Relaxed structures from a DFT study of Hf on W's site beside a vacancy of Se in free-standing monolayer 2H-WSe2

They can include metastable forms and reference structures, such as a clean host or a free molecule. Learned potentials proposed many of the starting structures, and made any amorphous part.

A slab (HfSe71W35), relaxed in HSE06:
107
Lattice="19.7233 0 0 -9.8616 17.0809 0 0 0 19" pbc="T T F"
Se 0 1.992 7.69
Se 1.662 4.809 7.831
Se 3.279 1.9 7.904
Se 16.432 1.925 7.903
Se 4.939 4.749 7.948
Se -1.675 4.773 7.86
Se -3.3 7.601 7.946
Se -0.005 7.63 7.916
Se 3.296 7.604 7.948
Se -8.162 16.088 7.937
Se -4.878 16.112 7.932
Se 8.171 16.083 7.914
Se 6.577 1.905 7.961
Se 9.863 1.907 7.981
Se 13.144 1.908 7.968
Se 8.219 4.746 7.984
Se 11.499 4.748 7.983
Se 14.777 4.754 7.956
Se 6.577 7.591 7.975
Se 9.86 7.589 7.99
Se 13.142 7.591 7.978
Se -4.928 10.429 7.974
Se 4.928 10.434 7.975
Se 8.217 10.431 7.984
Se 11.504 10.432 7.985
Se -1.645 10.452 7.955
Se 1.646 10.454 7.954
Se -6.543 13.251 7.952
Se -3.275 13.281 7.969
Se 0.004 13.292 7.965
Se 3.282 13.29 7.97
Se 6.546 13.256 7.956
Se 9.859 13.287 7.992
Se -1.627 16.137 7.968
Se 1.639 16.138 7.968
Se 4.911 16.137 7.956
W 1.543 2.931 9.434
W -1.563 2.873 9.47
W -0.002 5.688 9.527
W 6.58 0.002 9.62
W 9.867 0.006 9.637
W 13.142 0.006 9.626
W 16.43 0.038 9.583
Hf -0.039 0.173 9.564
W 4.898 2.85 9.595
W 8.208 2.845 9.639
W 11.51 2.851 9.642
W 14.815 2.856 9.606
W -3.277 5.694 9.593
W 3.267 5.683 9.586
W 6.561 5.693 9.633
W 9.859 5.692 9.649
W 13.15 5.695 9.636
W -4.925 8.532 9.632
W -1.647 8.543 9.601
W 1.64 8.545 9.6
W 4.925 8.532 9.631
W 8.211 8.536 9.648
W 11.508 8.538 9.648
W -6.565 11.38 9.64
W -3.281 11.383 9.629
W 0.001 11.389 9.622
W 3.281 11.388 9.629
W 6.568 11.381 9.641
W 9.86 11.383 9.645
W -8.153 14.191 9.625
W -4.924 14.234 9.624
W -1.635 14.238 9.63
W 1.641 14.242 9.631
W 4.931 14.236 9.627
W 8.157 14.201 9.627
W -6.51 17.062 9.575
Se 3.118 1.917 11.17
Se 16.57 1.938 11.208
Se -1.581 4.687 11.204
Se 1.57 4.693 11.207
Se -0.004 7.558 11.233
Se 6.53 1.903 11.28
Se 9.86 1.902 11.301
Se 13.182 1.906 11.287
Se 4.891 4.732 11.269
Se 8.202 4.741 11.301
Se 11.512 4.744 11.306
Se 14.821 4.742 11.275
Se -3.265 7.571 11.274
Se 3.261 7.567 11.266
Se 6.559 7.583 11.303
Se 9.859 7.589 11.31
Se 13.16 7.586 11.303
Se -4.917 10.426 11.296
Se -1.636 10.426 11.281
Se 1.637 10.427 11.281
Se 4.916 10.428 11.295
Se 8.213 10.437 11.308
Se 11.509 10.438 11.307
Se -6.543 13.272 11.309
Se -3.279 13.285 11.288
Se 0.003 13.283 11.291
Se 3.285 13.291 11.29
Se 6.546 13.274 11.309
Se 9.86 13.307 11.275
Se -8.172 16.148 11.252
Se -4.916 16.141 11.282
Se -1.642 16.138 11.291
Se 1.649 16.138 11.297
Se 8.181 16.141 11.277
Se 4.945 16.161 11.269

A slab (HfSe71W35, charge +2, net moment 2 μB), relaxed in HSE06:
107
Lattice="19.7233 0 0 -9.8616 17.0809 0 0 0 19" pbc="T T F"
Se -0.001 1.997 7.702
Se -1.672 4.819 7.803
Se 1.672 4.82 7.802
Se 3.278 1.901 7.881
Se 6.578 1.909 7.943
Se 13.145 1.908 7.944
Se 16.444 1.901 7.882
Se 4.942 4.747 7.926
Se 14.781 4.746 7.926
Se -3.3 7.609 7.924
Se 0 7.641 7.889
Se 3.299 7.609 7.924
Se -1.648 10.458 7.929
Se 1.647 10.459 7.929
Se -6.547 13.251 7.929
Se 0 13.291 7.941
Se 6.547 13.252 7.929
Se -8.157 16.084 7.915
Se -4.884 16.113 7.913
Se -1.634 16.14 7.947
Se 1.633 16.14 7.947
Se 4.884 16.113 7.913
Se 8.157 16.084 7.916
Se 9.862 1.905 7.955
Se 8.218 4.747 7.961
Se 11.504 4.747 7.962
Se 6.582 7.592 7.951
Se 9.862 7.585 7.968
Se 13.141 7.591 7.951
Se -4.931 10.43 7.952
Se 4.931 10.43 7.952
Se 8.217 10.429 7.963
Se 11.506 10.429 7.963
Se -3.278 13.286 7.951
Se 3.278 13.286 7.952
Se 9.862 13.279 7.972
W -1.554 2.955 9.418
W 1.553 2.956 9.416
W -0.001 5.693 9.5
W 6.573 0.004 9.603
W 9.861 0.008 9.617
W 13.151 0.003 9.603
Hf 0.001 0.13 9.562
W 4.892 2.848 9.576
W 8.215 2.847 9.62
W 11.508 2.847 9.62
W 14.829 2.848 9.576
W -3.273 5.687 9.567
W 3.273 5.688 9.566
W 6.56 5.696 9.614
W 9.861 5.687 9.629
W 13.163 5.695 9.614
W 4.93 8.529 9.611
W 8.213 8.535 9.629
W 11.51 8.535 9.628
W 14.792 8.529 9.61
W -1.642 8.551 9.577
W 1.642 8.551 9.578
W -6.567 11.383 9.621
W -3.284 11.384 9.609
W -0.001 11.389 9.601
W 3.284 11.384 9.609
W 6.567 11.384 9.621
W 9.862 11.374 9.627
W -8.154 14.185 9.61
W -4.935 14.235 9.607
W -1.632 14.242 9.611
W 1.632 14.242 9.611
W 4.935 14.235 9.607
W 8.155 14.185 9.61
W -6.509 17.071 9.562
W 6.508 17.071 9.563
Se 3.112 1.924 11.159
Se 16.609 1.924 11.16
Se -1.576 4.71 11.192
Se 1.575 4.71 11.191
Se -3.263 7.572 11.248
Se 0 7.565 11.211
Se 3.262 7.572 11.248
Se 6.532 1.908 11.262
Se 9.861 1.9 11.287
Se 13.19 1.907 11.262
Se 4.892 4.732 11.252
Se 8.203 4.743 11.285
Se 11.52 4.743 11.284
Se 14.831 4.732 11.252
Se 6.562 7.584 11.287
Se 9.862 7.584 11.292
Se 13.16 7.583 11.287
Se -4.918 10.424 11.277
Se -1.639 10.429 11.264
Se 1.638 10.429 11.264
Se 4.918 10.424 11.278
Se 8.212 10.434 11.291
Se 11.511 10.434 11.291
Se -6.545 13.268 11.298
Se -3.28 13.288 11.268
Se 0 13.281 11.275
Se 3.28 13.288 11.268
Se 6.546 13.269 11.298
Se 9.862 13.298 11.261
Se -8.16 16.136 11.252
Se -4.918 16.142 11.27
Se -1.647 16.141 11.276
Se 1.646 16.141 11.275
Se 4.918 16.141 11.271
Se 8.161 16.135 11.252

A slab (HfSe71W35, charge -1, net moment 1 μB), relaxed in r2SCAN+rVV10:
107
Lattice="19.7951 0 0 -9.8975 17.143 0 0 0 19" pbc="T T F"
Se 0 1.978 7.667
Se 3.296 1.929 7.912
Se 16.498 1.928 7.909
Se -1.67 4.781 7.873
Se 1.671 4.781 7.874
Se 0 7.647 7.929
Se -8.204 16.146 7.925
Se 8.205 16.145 7.923
Se 6.6 1.911 7.982
Se 9.897 1.912 8.002
Se 13.194 1.912 7.98
Se 4.959 4.767 7.97
Se 8.251 4.763 8.002
Se 11.543 4.763 8.001
Se 14.835 4.768 7.967
Se -3.306 7.626 7.959
Se 3.307 7.625 7.961
Se 6.602 7.618 7.996
Se 9.897 7.617 8.01
Se 13.192 7.619 7.995
Se -4.945 10.469 7.991
Se -1.651 10.487 7.969
Se 1.65 10.487 7.969
Se 4.945 10.468 7.991
Se 8.249 10.471 8
Se 11.546 10.472 8
Se -6.568 13.304 7.966
Se -3.29 13.335 7.983
Se 0 13.34 7.982
Se 3.29 13.335 7.982
Se 6.568 13.303 7.965
Se 9.898 13.343 8.005
Se -4.925 16.19 7.965
Se -1.641 16.195 7.984
Se 1.64 16.195 7.983
Se 4.925 16.19 7.962
W -1.546 2.862 9.474
W 1.545 2.862 9.476
W 0 5.702 9.544
W 3.306 0.03 9.589
W 6.604 0.002 9.642
W 13.191 0.002 9.64
W 16.489 0.029 9.586
Hf 0 0.195 9.556
W 4.92 2.862 9.62
W 14.874 2.861 9.617
W -3.283 5.708 9.605
W 3.283 5.708 9.607
W -4.939 8.561 9.649
W -1.648 8.57 9.617
W 1.648 8.57 9.618
W -3.291 11.428 9.647
W 0 11.428 9.639
W 3.291 11.428 9.646
W -8.181 14.262 9.636
W -4.946 14.285 9.641
W -1.646 14.291 9.649
W 1.646 14.291 9.648
W 4.946 14.285 9.639
W 8.182 14.262 9.635
W 9.897 0.001 9.657
W 8.238 2.857 9.663
W 11.557 2.858 9.661
W 6.592 5.713 9.656
W 9.897 5.711 9.672
W 13.203 5.713 9.654
W 4.938 8.561 9.65
W 8.243 8.571 9.669
W 11.552 8.571 9.669
W -6.591 11.424 9.658
W 6.59 11.424 9.657
W 9.898 11.429 9.662
Se 3.151 1.935 11.218
Se 16.643 1.935 11.216
Se -1.581 4.687 11.215
Se 1.58 4.687 11.216
Se 6.557 1.908 11.307
Se 9.898 1.906 11.323
Se 13.239 1.908 11.304
Se 4.912 4.753 11.294
Se 8.236 4.759 11.329
Se 11.56 4.759 11.328
Se 14.882 4.753 11.291
Se -3.272 7.592 11.291
Se 0 7.578 11.254
Se 3.271 7.592 11.292
Se 6.583 7.614 11.325
Se 9.898 7.619 11.333
Se 13.212 7.613 11.323
Se -4.934 10.466 11.314
Se -1.642 10.461 11.3
Se 1.642 10.462 11.3
Se 4.934 10.466 11.314
Se 8.244 10.482 11.328
Se 11.551 10.481 11.328
Se -6.572 13.327 11.326
Se -3.296 13.338 11.31
Se 0 13.33 11.31
Se 3.297 13.338 11.309
Se 6.571 13.327 11.325
Se 9.897 13.368 11.286
Se -8.228 16.215 11.27
Se -4.967 16.216 11.286
Se -1.654 16.195 11.317
Se 1.655 16.195 11.316
Se 4.967 16.216 11.283
Se 8.227 16.215 11.269

A slab (HfSe71W35, charge -1, net moment 1 μB), relaxed in HSE06:
107
Lattice="19.7233 0 0 -9.8616 17.0809 0 0 0 19" pbc="T T F"
Se 0 1.976 7.683
Se 3.283 1.924 7.916
Se 16.44 1.924 7.915
Se -1.665 4.764 7.878
Se 1.665 4.763 7.878
Se 0 7.619 7.93
Se -8.169 16.084 7.926
Se 8.17 16.085 7.926
Se 6.575 1.906 7.979
Se 9.861 1.906 7.995
Se 13.148 1.906 7.978
Se 8.22 4.747 7.994
Se 11.502 4.747 7.994
Se 4.94 4.751 7.968
Se 14.783 4.751 7.968
Se -3.293 7.596 7.959
Se 3.293 7.596 7.959
Se 6.577 7.591 7.988
Se 9.861 7.59 8.001
Se 13.146 7.591 7.988
Se -4.926 10.43 7.985
Se -1.644 10.449 7.966
Se 1.644 10.448 7.966
Se 4.926 10.43 7.985
Se 8.218 10.435 7.992
Se 11.505 10.435 7.992
Se -6.541 13.255 7.961
Se -3.278 13.288 7.978
Se 0 13.291 7.976
Se 3.278 13.287 7.978
Se 6.541 13.255 7.961
Se 9.862 13.297 8.005
Se -4.909 16.133 7.963
Se -1.636 16.138 7.978
Se 1.635 16.138 7.978
Se 4.908 16.133 7.963
W -1.546 2.858 9.48
W 1.546 2.858 9.481
W 0 5.684 9.545
W 3.298 0.033 9.589
W 6.581 0.003 9.635
W 9.862 0.002 9.647
W 13.142 0.003 9.634
W 16.425 0.033 9.588
Hf 0.001 0.187 9.563
W 4.904 2.854 9.617
W 14.819 2.854 9.616
W -3.273 5.689 9.605
W 3.272 5.688 9.605
W 6.569 5.694 9.646
W 13.154 5.694 9.646
W -4.921 8.531 9.641
W -1.642 8.54 9.613
W 1.642 8.54 9.613
W 4.921 8.531 9.641
W -6.565 11.382 9.648
W -3.279 11.387 9.638
W 0 11.387 9.631
W 3.279 11.387 9.638
W 6.565 11.382 9.648
W -8.144 14.205 9.632
W -4.927 14.232 9.634
W -1.639 14.24 9.64
W 1.639 14.24 9.64
W 4.927 14.232 9.634
W 8.144 14.205 9.632
W 8.209 2.849 9.652
W 11.514 2.849 9.652
W 9.861 5.692 9.659
W 8.213 8.541 9.656
W 11.51 8.541 9.656
W 9.861 11.385 9.651
Se 3.146 1.93 11.216
Se 16.577 1.93 11.215
Se -1.576 4.676 11.215
Se 1.576 4.676 11.215
Se 0 7.554 11.248
Se 6.537 1.902 11.295
Se 9.862 1.901 11.309
Se 13.186 1.902 11.295
Se 4.899 4.739 11.286
Se 8.207 4.744 11.314
Se 11.515 4.744 11.314
Se 14.824 4.739 11.285
Se -3.261 7.568 11.283
Se 3.261 7.568 11.283
Se 6.561 7.587 11.311
Se 9.861 7.592 11.316
Se 13.162 7.587 11.31
Se -4.915 10.428 11.302
Se -1.637 10.426 11.289
Se 1.636 10.426 11.29
Se 4.915 10.428 11.302
Se 8.214 10.443 11.313
Se 11.509 10.442 11.313
Se -6.543 13.274 11.317
Se -3.282 13.29 11.298
Se 0 13.282 11.298
Se 3.283 13.29 11.298
Se 6.543 13.275 11.317
Se 9.861 13.317 11.273
Se -8.186 16.145 11.272
Se -1.647 16.136 11.304
Se 1.647 16.136 11.304
Se 8.187 16.146 11.272
Se -4.945 16.156 11.277
Se 4.945 16.157 11.276

A slab (HfSe71W35, charge -2), relaxed in r2SCAN+rVV10:
107
Lattice="19.7951 0 0 -9.8975 17.143 0 0 0 19" pbc="T T F"
Se -0.001 1.972 7.672
Se 3.287 1.924 7.908
Se 16.507 1.923 7.908
Se -1.668 4.781 7.87
Se 1.668 4.781 7.87
Se 0 7.65 7.925
Se -8.204 16.144 7.877
Se 8.204 16.143 7.877
Se 6.596 1.91 7.975
Se 9.897 1.91 7.996
Se 13.198 1.91 7.974
Se 4.955 4.766 7.964
Se 8.249 4.762 7.999
Se 11.545 4.762 7.998
Se 14.839 4.766 7.963
Se -3.306 7.626 7.957
Se 3.305 7.626 7.958
Se 6.6 7.619 7.993
Se 9.897 7.615 8.004
Se 13.194 7.619 7.992
Se -4.946 10.472 7.983
Se -1.651 10.488 7.967
Se 1.651 10.488 7.967
Se 4.945 10.472 7.983
Se 8.246 10.469 7.994
Se 11.548 10.469 7.994
Se -6.587 13.314 7.968
Se -3.295 13.333 7.976
Se 0 13.339 7.977
Se 3.294 13.333 7.976
Se 6.587 13.314 7.968
Se 9.898 13.322 7.973
Se -4.929 16.186 7.952
Se -1.644 16.193 7.98
Se 1.643 16.193 7.979
Se 4.929 16.187 7.951
Hf 0 0.118 9.519
W -1.531 2.866 9.47
W 1.53 2.866 9.47
W 0 5.708 9.54
W 3.3 0.017 9.575
W 6.596 0 9.633
W 13.198 0 9.633
W 16.495 0.016 9.574
W 4.916 2.861 9.611
W 14.878 2.86 9.61
W -3.281 5.708 9.602
W 3.28 5.707 9.603
W 13.207 5.712 9.65
W -4.937 8.566 9.645
W -1.647 8.571 9.614
W 1.646 8.571 9.614
W 4.937 8.566 9.645
W -6.587 11.425 9.649
W -3.295 11.429 9.641
W 0 11.43 9.635
W 3.294 11.428 9.641
W 6.586 11.425 9.649
W -8.237 14.271 9.618
W -4.948 14.288 9.631
W -1.648 14.287 9.643
W 1.648 14.287 9.643
W 4.947 14.289 9.631
W 8.236 14.271 9.618
W 9.897 -0.001 9.651
W 8.236 2.854 9.656
W 11.558 2.854 9.656
W 6.587 5.712 9.651
W 9.897 5.711 9.666
W 8.244 8.569 9.663
W 11.551 8.568 9.663
W 9.897 11.429 9.65
Se 3.143 1.925 11.201
Se 16.651 1.925 11.201
Se -1.578 4.687 11.213
Se 1.577 4.686 11.214
Se 6.551 1.905 11.297
Se 9.897 1.904 11.316
Se 13.243 1.905 11.297
Se 4.909 4.749 11.287
Se 14.886 4.749 11.286
Se 8.234 4.756 11.321
Se 11.561 4.757 11.321
Se -3.272 7.593 11.287
Se 0 7.581 11.252
Se 3.271 7.593 11.287
Se 6.582 7.614 11.317
Se 9.897 7.618 11.328
Se 13.213 7.614 11.317
Se -4.937 10.471 11.31
Se -1.644 10.464 11.294
Se 1.644 10.464 11.295
Se 4.936 10.471 11.311
Se 8.244 10.484 11.317
Se 11.551 10.483 11.317
Se -6.599 13.344 11.299
Se -3.304 13.339 11.303
Se 0 13.331 11.305
Se 3.304 13.339 11.302
Se 6.598 13.344 11.299
Se 9.897 13.356 11.289
Se -8.239 16.223 11.271
Se -4.977 16.214 11.276
Se -1.659 16.194 11.307
Se 1.659 16.194 11.307
Se 4.977 16.214 11.275
Se 8.239 16.222 11.271

A slab (HfSe71W35, charge -2), relaxed in HSE06:
107
Lattice="19.7233 0 0 -9.8616 17.0809 0 0 0 19" pbc="T T F"
Se 0 1.97 7.688
Se 3.275 1.918 7.914
Se 16.448 1.918 7.913
Se -1.662 4.763 7.875
Se 1.663 4.763 7.876
Se 0 7.622 7.926
Se -8.169 16.083 7.879
Se 8.169 16.083 7.879
Se 6.571 1.905 7.973
Se 9.861 1.904 7.99
Se 13.152 1.905 7.972
Se 4.936 4.75 7.964
Se 8.219 4.745 7.992
Se 11.504 4.745 7.991
Se 14.787 4.75 7.963
Se -3.293 7.597 7.957
Se 3.293 7.597 7.957
Se 6.575 7.591 7.986
Se 9.861 7.589 7.995
Se 13.148 7.591 7.986
Se -4.928 10.434 7.978
Se -1.645 10.45 7.963
Se 1.645 10.45 7.963
Se 4.927 10.434 7.978
Se 8.216 10.432 7.988
Se 11.507 10.432 7.988
Se -6.564 13.267 7.966
Se -3.284 13.286 7.972
Se 0 13.291 7.972
Se 3.284 13.286 7.972
Se 6.564 13.267 7.966
Se 9.862 13.275 7.973
Se -4.913 16.13 7.952
Se -1.638 16.136 7.975
Se 1.638 16.136 7.975
Se 4.913 16.13 7.951
Hf 0 0.109 9.525
W -1.532 2.861 9.475
W 1.532 2.861 9.475
W 0 5.689 9.541
W 3.292 0.019 9.576
W 6.574 0.001 9.627
W 9.862 0.001 9.641
W 13.149 0.001 9.627
W 16.431 0.019 9.575
W 8.208 2.846 9.647
W 11.515 2.846 9.646
W 4.901 2.853 9.609
W 14.822 2.853 9.608
W -3.27 5.688 9.601
W 3.27 5.688 9.602
W 6.565 5.692 9.642
W 13.158 5.692 9.642
W -4.92 8.535 9.637
W -1.641 8.541 9.61
W 1.64 8.541 9.61
W 4.92 8.535 9.637
W -6.563 11.382 9.641
W -3.283 11.388 9.633
W 0 11.389 9.627
W 3.283 11.388 9.633
W 6.563 11.382 9.641
W 9.862 11.386 9.642
W -8.206 14.216 9.616
W -4.929 14.237 9.626
W -1.642 14.237 9.634
W 1.642 14.237 9.634
W 4.929 14.237 9.625
W 8.206 14.216 9.616
W 9.862 5.691 9.654
W 8.214 8.538 9.651
W 11.509 8.538 9.651
Se 3.138 1.92 11.2
Se 16.585 1.92 11.199
Se -1.573 4.675 11.213
Se 1.573 4.675 11.213
Se 0 7.557 11.246
Se 6.532 1.899 11.288
Se 9.862 1.898 11.303
Se 13.191 1.899 11.287
Se 4.896 4.735 11.281
Se 8.206 4.741 11.308
Se 11.517 4.741 11.307
Se 14.828 4.735 11.28
Se -3.262 7.569 11.278
Se 3.261 7.569 11.279
Se 6.56 7.588 11.304
Se 9.862 7.591 11.312
Se 13.163 7.588 11.304
Se -4.919 10.434 11.299
Se -1.638 10.428 11.284
Se 1.638 10.428 11.284
Se 4.919 10.434 11.299
Se 8.214 10.444 11.304
Se 11.509 10.444 11.304
Se -6.573 13.292 11.291
Se -3.291 13.291 11.291
Se 0 13.284 11.293
Se 3.291 13.291 11.291
Se 6.573 13.292 11.29
Se 9.862 13.304 11.281
Se -1.651 16.135 11.295
Se 1.652 16.135 11.295
Se -8.2 16.155 11.274
Se -4.955 16.155 11.269
Se 4.955 16.155 11.268
Se 8.2 16.155 11.273

A slab (HfSe71W35, charge +1, net moment 3 μB), relaxed in rev-vdW-DF2:
107
Lattice="19.8263 0 0 -9.9132 17.1701 0 0 0 19" pbc="T T F"
Se 0 2.006 7.678
Se -1.677 4.826 7.811
Se 1.677 4.826 7.811
Se 3.301 1.918 7.864
Se 6.613 1.916 7.93
Se 9.913 1.917 7.946
Se 13.213 1.917 7.93
Se 16.524 1.918 7.864
Se 4.967 4.774 7.923
Se 14.859 4.774 7.923
Se -3.316 7.643 7.918
Se 3.317 7.643 7.918
Se 6.613 7.632 7.944
Se 13.213 7.632 7.944
Se 0 7.67 7.891
Se -4.955 10.486 7.943
Se -1.654 10.507 7.924
Se 1.654 10.507 7.924
Se 4.955 10.487 7.943
Se -6.586 13.325 7.928
Se 6.586 13.325 7.928
Se -3.297 13.353 7.939
Se 0 13.36 7.932
Se 3.297 13.353 7.939
Se -8.215 16.175 7.902
Se -4.918 16.206 7.909
Se -1.642 16.221 7.937
Se 1.642 16.221 7.937
Se 4.917 16.205 7.908
Se 8.215 16.175 7.902
Se 8.264 4.772 7.953
Se 11.563 4.772 7.953
Se 9.913 7.629 7.959
Se 8.262 10.485 7.956
Se 11.564 10.485 7.956
Se 9.913 13.354 7.951
W -1.57 2.925 9.436
W 1.57 2.926 9.436
W 0 5.712 9.522
W 3.343 0.006 9.565
W 6.612 0.007 9.611
W 9.913 0.009 9.625
W 13.215 0.007 9.611
W 16.483 0.005 9.565
Hf 0 0.162 9.553
W 4.924 2.858 9.587
W 8.254 2.859 9.629
W 11.572 2.859 9.629
W 14.902 2.858 9.587
W -3.285 5.717 9.581
W 3.285 5.717 9.581
W 6.6 5.726 9.624
W 9.913 5.722 9.639
W 13.226 5.726 9.624
W -4.954 8.578 9.623
W -1.654 8.59 9.593
W 1.654 8.59 9.593
W 4.954 8.578 9.623
W 8.256 8.58 9.639
W 11.571 8.58 9.639
W -6.601 11.44 9.63
W -3.299 11.444 9.62
W 0 11.449 9.612
W 3.299 11.444 9.62
W 6.601 11.44 9.631
W 9.913 11.449 9.636
W -8.218 14.276 9.615
W -4.955 14.312 9.614
W -1.646 14.312 9.619
W 1.646 14.312 9.619
W 4.954 14.312 9.614
W 8.218 14.277 9.615
Se 3.142 1.935 11.199
Se 16.684 1.935 11.198
Se -1.586 4.715 11.219
Se 1.587 4.716 11.22
Se 0 7.599 11.246
Se 6.568 1.914 11.293
Se 9.913 1.911 11.313
Se 13.258 1.914 11.293
Se 4.922 4.756 11.279
Se 8.249 4.767 11.313
Se 11.577 4.767 11.312
Se 14.904 4.756 11.279
Se -3.282 7.608 11.282
Se 3.283 7.609 11.283
Se 6.596 7.624 11.317
Se 9.913 7.628 11.322
Se 13.231 7.624 11.317
Se -4.943 10.483 11.308
Se -1.645 10.482 11.294
Se 1.645 10.482 11.294
Se 4.944 10.483 11.308
Se 8.257 10.492 11.317
Se 11.569 10.492 11.317
Se -6.586 13.347 11.314
Se 6.586 13.347 11.314
Se -3.301 13.358 11.299
Se 0 13.353 11.303
Se 3.3 13.358 11.299
Se 9.913 13.376 11.295
Se -8.223 16.237 11.267
Se -4.955 16.235 11.286
Se -1.655 16.223 11.302
Se 1.655 16.223 11.301
Se 4.954 16.235 11.286
Se 8.223 16.237 11.267

A slab (HfSe71W35, net moment 2 μB), relaxed in rev-vdW-DF2:
107
Lattice="19.8263 0 0 -9.9132 17.1701 0 0 0 19" pbc="T T F"
Se 0 1.992 7.66
Se -1.672 4.804 7.848
Se 1.671 4.804 7.847
Se 3.292 1.928 7.901
Se 16.533 1.929 7.9
Se 4.964 4.771 7.95
Se 14.862 4.771 7.95
Se -3.313 7.64 7.939
Se 3.312 7.64 7.939
Se 0 7.662 7.913
Se -1.655 10.506 7.946
Se 1.654 10.506 7.946
Se -6.587 13.329 7.95
Se 6.587 13.329 7.95
Se -8.221 16.178 7.908
Se -4.931 16.213 7.938
Se 4.931 16.213 7.938
Se 8.22 16.178 7.908
Se 6.609 1.916 7.955
Se 9.913 1.915 7.975
Se 13.216 1.915 7.955
Se 8.262 4.771 7.976
Se 11.564 4.77 7.977
Se 6.612 7.631 7.967
Se 9.913 7.627 7.982
Se 13.213 7.631 7.968
Se -4.955 10.486 7.966
Se 4.954 10.486 7.966
Se 8.261 10.487 7.975
Se 11.565 10.487 7.975
Se -3.298 13.357 7.959
Se 0 13.36 7.957
Se 3.297 13.357 7.959
Se 9.913 13.358 7.972
Se -1.646 16.222 7.961
Se 1.645 16.222 7.96
W -1.549 2.9 9.477
W 1.548 2.901 9.478
W 0 5.711 9.546
W 3.319 0.012 9.59
W 6.609 0.007 9.635
W 9.913 0.002 9.649
W 13.216 0.007 9.635
W 16.507 0.013 9.59
Hf -0.001 0.195 9.557
W 4.929 2.858 9.615
W 14.897 2.858 9.616
W -3.285 5.72 9.605
W 3.284 5.719 9.605
W 6.6 5.726 9.647
W 13.225 5.726 9.648
W -4.95 8.574 9.643
W -1.653 8.588 9.614
W 1.652 8.588 9.614
W 4.949 8.574 9.643
W -6.602 11.441 9.65
W -3.3 11.448 9.64
W 0 11.447 9.633
W 3.299 11.448 9.64
W 6.601 11.441 9.65
W -8.218 14.284 9.633
W -4.954 14.312 9.636
W -1.649 14.313 9.641
W 1.648 14.313 9.641
W 4.953 14.312 9.636
W 8.218 14.284 9.633
W 8.25 2.861 9.653
W 11.576 2.861 9.654
W 9.913 5.719 9.661
W 8.256 8.583 9.658
W 11.57 8.583 9.659
W 9.913 11.45 9.653
Se 3.144 1.938 11.228
Se 16.681 1.939 11.228
Se -1.585 4.711 11.244
Se 1.585 4.711 11.244
Se 6.569 1.911 11.32
Se 9.913 1.909 11.332
Se 13.257 1.911 11.32
Se 4.921 4.759 11.302
Se 8.248 4.767 11.335
Se 11.577 4.767 11.336
Se 14.904 4.759 11.302
Se -3.28 7.609 11.305
Se 0 7.597 11.268
Se 3.279 7.609 11.305
Se 6.595 7.626 11.335
Se 9.913 7.629 11.34
Se 13.23 7.626 11.335
Se -4.944 10.483 11.325
Se -1.647 10.482 11.313
Se 1.647 10.482 11.313
Se 4.943 10.483 11.325
Se 8.257 10.495 11.335
Se 11.568 10.495 11.336
Se -6.59 13.35 11.331
Se 6.589 13.35 11.331
Se -3.302 13.36 11.32
Se 0 13.352 11.321
Se 3.302 13.359 11.321
Se 9.913 13.379 11.31
Se -8.241 16.242 11.286
Se -4.967 16.238 11.304
Se -1.659 16.222 11.324
Se 1.658 16.221 11.325
Se 4.967 16.238 11.303
Se 8.24 16.242 11.287

A slab (HfSe71W35, charge -1, net moment 1 μB), relaxed in rev-vdW-DF2:
107
Lattice="19.8263 0 0 -9.9132 17.1701 0 0 0 19" pbc="T T F"
Se 0 1.979 7.657
Se 3.298 1.932 7.903
Se 16.528 1.931 7.9
Se -1.671 4.788 7.864
Se 1.672 4.787 7.866
Se -3.31 7.638 7.944
Se 3.311 7.637 7.946
Se 0 7.659 7.918
Se 6.583 13.328 7.949
Se -8.221 16.176 7.915
Se -4.935 16.216 7.949
Se 4.935 16.216 7.946
Se 8.222 16.176 7.913
Se 6.609 1.914 7.964
Se 9.912 1.915 7.982
Se 13.217 1.914 7.962
Se 4.965 4.775 7.955
Se 8.262 4.77 7.982
Se 11.563 4.771 7.98
Se 14.862 4.775 7.952
Se 6.611 7.631 7.976
Se 9.913 7.63 7.988
Se 13.215 7.631 7.975
Se -4.953 10.487 7.973
Se -1.653 10.503 7.953
Se 1.653 10.503 7.953
Se 4.953 10.486 7.973
Se 8.262 10.49 7.981
Se 11.565 10.491 7.981
Se -6.582 13.329 7.95
Se -3.297 13.357 7.966
Se 0 13.36 7.964
Se 3.297 13.356 7.964
Se 9.914 13.367 7.987
Se -1.645 16.221 7.965
Se 1.644 16.221 7.963
W -1.545 2.866 9.483
W 1.544 2.867 9.485
W 3.311 0.028 9.594
W 6.615 0.002 9.641
W 13.211 0.002 9.638
W 16.515 0.027 9.59
Hf 0 0.196 9.565
W 4.93 2.866 9.622
W 14.897 2.865 9.619
W -3.288 5.719 9.609
W 0 5.713 9.551
W 3.288 5.719 9.611
W -4.947 8.576 9.648
W -1.65 8.584 9.62
W 1.65 8.584 9.62
W 4.946 8.576 9.649
W -3.297 11.447 9.646
W 0 11.447 9.638
W 3.297 11.447 9.645
W -8.2 14.287 9.639
W -4.955 14.308 9.641
W -1.649 14.314 9.647
W 1.649 14.314 9.646
W 4.955 14.308 9.639
W 8.2 14.287 9.637
W 9.913 0 9.653
W 8.25 2.862 9.659
W 11.576 2.862 9.657
W 6.602 5.723 9.653
W 9.913 5.72 9.665
W 13.224 5.723 9.651
W 8.255 8.586 9.664
W 11.571 8.586 9.663
W -6.602 11.444 9.655
W 6.602 11.444 9.654
W 9.913 11.451 9.659
Se 3.157 1.939 11.238
Se 16.668 1.939 11.236
Se -1.585 4.696 11.239
Se 1.584 4.696 11.24
Se 6.569 1.911 11.322
Se 9.914 1.909 11.334
Se 13.257 1.911 11.32
Se 4.922 4.762 11.31
Se 8.25 4.767 11.34
Se 11.577 4.767 11.339
Se 14.904 4.761 11.308
Se -3.278 7.606 11.309
Se 0 7.593 11.275
Se 3.278 7.607 11.31
Se 6.595 7.626 11.337
Se 9.913 7.631 11.343
Se 13.232 7.626 11.336
Se -4.943 10.484 11.328
Se -1.645 10.48 11.316
Se 1.645 10.48 11.316
Se 4.943 10.484 11.328
Se 8.258 10.498 11.34
Se 11.568 10.498 11.34
Se -6.584 13.349 11.341
Se 6.584 13.349 11.34
Se -3.302 13.359 11.325
Se 0 13.352 11.324
Se 3.302 13.36 11.323
Se 9.913 13.388 11.304
Se -8.241 16.242 11.291
Se -4.972 16.241 11.303
Se -1.656 16.22 11.331
Se 1.657 16.22 11.33
Se 4.972 16.241 11.3
Se 8.241 16.241 11.29
